Relaxed structures: Pnma Sb2S3(100) on R-3m La2GeI2(0001)

2 cells of Sb2S3(100) on 5 of La2GeI2(0001), with [010] along [10-10]; the film is strained by +1.0% and −0.2% in the plane and −0.1% along its normal. The learned potential PET-MAD placed the film on the substrate, for up to three pairs of terminations. DFT then relaxed up to 6 Å on each side of the interface, with the rest of the substrate held and the rest of the film rigid, and the same atoms of each slab alone.

The interface (15 Ge, 30 I, 30 La, 48 S and 32 Sb atoms), relaxed in r2SCAN+rVV10:
155
Lattice="0 7.7546 0 -11.1928 -3.8773 0 0 0 67.2" pbc="T T F"
I -8.955 0.007 6.644
I -4.478 0.007 6.644
I -0.001 0.007 6.644
I -6.717 3.884 6.644
I -2.24 3.884 6.644
La -8.956 -2.583 8.719
La -6.717 1.294 8.719
La -2.24 1.294 8.719
La -4.479 5.171 8.719
La -0.002 5.171 8.719
Ge -6.717 -1.289 10.389
Ge -8.956 2.588 10.389
Ge -4.479 2.588 10.389
Ge -0.002 2.588 10.389
Ge -2.24 6.465 10.389
La -8.954 0 12.078
La -4.477 0 12.078
La 0 0 12.078
La -6.716 3.877 12.078
La -2.239 3.877 12.078
I -8.954 -2.585 14.14
I -6.716 1.292 14.14
I -2.239 1.292 14.14
I -4.477 5.17 14.14
I 0 5.17 14.14
I -6.716 -1.292 17.48
I -8.954 2.585 17.48
I -4.477 2.585 17.48
I 0 2.585 17.48
I -2.239 6.462 17.48
La -8.954 0 19.542
La -4.477 0 19.542
La 0 0 19.542
La -6.716 3.877 19.542
La -2.239 3.877 19.542
Ge -8.954 -2.585 21.218
Ge -6.716 1.292 21.218
Ge -2.239 1.292 21.218
Ge -4.477 5.17 21.218
Ge 0 5.17 21.218
La -6.716 -1.292 22.893
La -8.954 2.585 22.893
La -4.477 2.585 22.893
La 0 2.585 22.893
La -2.239 6.462 22.893
I -8.954 0 24.955
I -4.477 0 24.955
I 0 0 24.955
I -6.716 3.877 24.955
I -2.239 3.877 24.955
I -8.954 -2.585 28.296
I -6.716 1.292 28.296
I -2.239 1.292 28.296
I -4.477 5.17 28.296
I 0 5.17 28.296
La -6.716 -1.292 30.358
La -8.954 2.585 30.358
La -4.477 2.585 30.358
La 0 2.585 30.358
La -2.239 6.462 30.358
Ge -8.958 -0.007 32.034
Ge -4.484 0.001 32.029
Ge -11.19 3.875 32.033
Ge -6.722 3.878 32.035
Ge -2.24 3.877 32.032
La -8.956 -2.591 33.728
La -11.188 1.288 33.728
La -6.726 1.29 33.71
La -2.229 1.285 33.721
La -4.468 5.18 33.716
I -4.5 2.582 35.713
I -11.19 -1.298 35.78
I -6.71 -1.295 35.812
I -8.944 2.578 35.823
I -2.223 6.46 35.752
S -3.606 0.66 38.804
S -3.614 4.544 38.807
Sb -5.265 -1.271 39.475
Sb -5.263 2.605 39.456
S -0.77 6.478 39.54
S -0.784 2.6 39.563
S -7.12 0.659 40.575
S -7.12 4.541 40.572
Sb -1.875 0.656 40.744
Sb -1.874 4.551 40.745
Sb -9.285 -1.272 41.413
Sb -9.288 2.606 41.412
S -4.374 -1.276 41.749
S -4.378 2.601 41.731
S -10.619 -3.213 42.445
S -10.618 0.663 42.446
Sb -6.091 0.668 42.815
Sb -6.096 4.541 42.813
S -7.863 -1.275 43.466
S -7.866 2.603 43.466
S -2.208 0.675 44.467
S -2.208 4.552 44.467
Sb -0.47 2.642 45.116
Sb -0.47 6.519 45.116
S -4.981 -1.272 45.397
S -4.981 2.605 45.397
S -9.915 -3.207 46.238
S -9.915 0.671 46.238
Sb -3.729 0.669 46.487
Sb -3.729 4.546 46.487
Sb -7.624 -1.251 47.131
Sb -7.624 2.626 47.131
S -1.455 2.619 47.378
S -1.455 6.496 47.378
S -6.382 0.688 48.225
S -6.382 4.565 48.225
Sb -10.89 -3.225 48.506
Sb -10.89 0.652 48.506
S -9.156 -1.257 49.148
S -9.156 2.621 49.148
S -3.554 0.681 50.181
S -3.554 4.558 50.181
Sb -5.29 -1.284 50.836
Sb -5.29 2.593 50.836
S -0.784 2.632 51.112
S -0.784 6.509 51.112
S -7.055 0.675 51.944
S -7.055 4.553 51.944
Sb -2.031 0.696 52.2
Sb -2.031 4.573 52.2
Sb -9.331 -1.272 52.84
Sb -9.331 2.605 52.84
S -4.304 -1.266 53.1
S -4.304 2.611 53.1
S -10.573 -3.216 53.934
S -10.573 0.662 53.934
Sb -6.069 0.697 54.205
Sb -6.069 4.575 54.205
S -7.803 -1.262 54.858
S -7.803 2.616 54.858
S -2.272 0.664 55.86
S -2.272 4.542 55.86
Sb -0.505 2.606 56.524
Sb -0.505 6.483 56.524
S -5.032 -1.276 56.887
S -5.032 2.601 56.887
S -9.98 -3.216 57.609
S -9.98 0.662 57.609
Sb -3.694 0.666 57.918
Sb -3.694 4.543 57.918
Sb -7.461 -1.273 58.62
Sb -7.461 2.604 58.62
S -1.535 2.597 58.757
S -1.535 6.474 58.757
S -6.363 0.663 59.804
S -6.363 4.54 59.804
Sb -10.851 -3.213 59.884
Sb -10.851 0.664 59.884
S -9.214 -1.28 60.556
S -9.214 2.597 60.556

The strained slab of Pnma Sb2S3(100) alone (48 S and 32 Sb atoms), relaxed in r2SCAN+rVV10:
80
Lattice="0 7.7546 0 -11.1928 -3.8773 0 0 0 35.84" pbc="T T F"
S -3.59 0.664 7.016
S -3.59 4.541 7.016
Sb -5.244 -1.272 7.699
Sb -5.243 2.605 7.699
S -0.747 2.601 7.794
S -0.747 6.478 7.794
S -7.094 0.662 8.826
S -7.094 4.54 8.826
Sb -1.882 0.662 8.957
Sb -1.882 4.539 8.957
Sb -9.308 -1.272 9.675
Sb -9.308 2.606 9.675
S -4.359 -1.275 9.966
S -4.359 2.602 9.966
S -10.622 -3.213 10.717
S -10.622 0.664 10.717
Sb -6.087 0.663 11.066
Sb -6.087 4.54 11.066
S -7.861 -1.276 11.717
S -7.861 2.601 11.718
S -2.208 0.675 12.721
S -2.208 4.552 12.721
Sb -0.47 2.642 13.37
Sb -0.47 6.519 13.37
S -4.981 -1.272 13.651
S -4.981 2.605 13.651
S -9.915 -3.207 14.492
S -9.915 0.671 14.492
Sb -3.729 0.669 14.74
Sb -3.729 4.546 14.74
Sb -7.624 -1.251 15.385
Sb -7.624 2.626 15.385
S -1.455 2.619 15.632
S -1.455 6.496 15.632
S -6.382 0.688 16.478
S -6.382 4.565 16.478
Sb -10.89 -3.225 16.76
Sb -10.89 0.652 16.76
S -9.156 -1.257 17.401
S -9.156 2.621 17.401
S -3.554 0.681 18.434
S -3.554 4.558 18.434
Sb -5.29 -1.284 19.09
Sb -5.29 2.593 19.09
S -0.784 2.632 19.366
S -0.784 6.509 19.366
S -7.055 0.675 20.198
S -7.055 4.553 20.198
Sb -2.031 0.696 20.454
Sb -2.031 4.573 20.454
Sb -9.331 -1.272 21.093
Sb -9.331 2.605 21.093
S -4.304 -1.266 21.354
S -4.304 2.611 21.354
S -10.573 -3.216 22.188
S -10.573 0.662 22.188
Sb -6.069 0.697 22.459
Sb -6.069 4.575 22.459
S -7.803 -1.262 23.112
S -7.803 2.616 23.112
S -2.272 0.664 24.114
S -2.272 4.542 24.114
Sb -0.505 2.606 24.778
Sb -0.505 6.483 24.778
S -5.032 -1.276 25.14
S -5.032 2.601 25.14
S -9.98 -3.216 25.863
S -9.98 0.662 25.863
Sb -3.694 0.666 26.171
Sb -3.694 4.543 26.171
Sb -7.461 -1.273 26.874
Sb -7.461 2.604 26.874
S -1.535 2.597 27.01
S -1.535 6.474 27.01
Sb -10.851 -3.213 28.137
Sb -10.851 0.664 28.137
S -6.363 0.663 28.058
S -6.363 4.54 28.058
S -9.214 -1.28 28.81
S -9.214 2.597 28.81
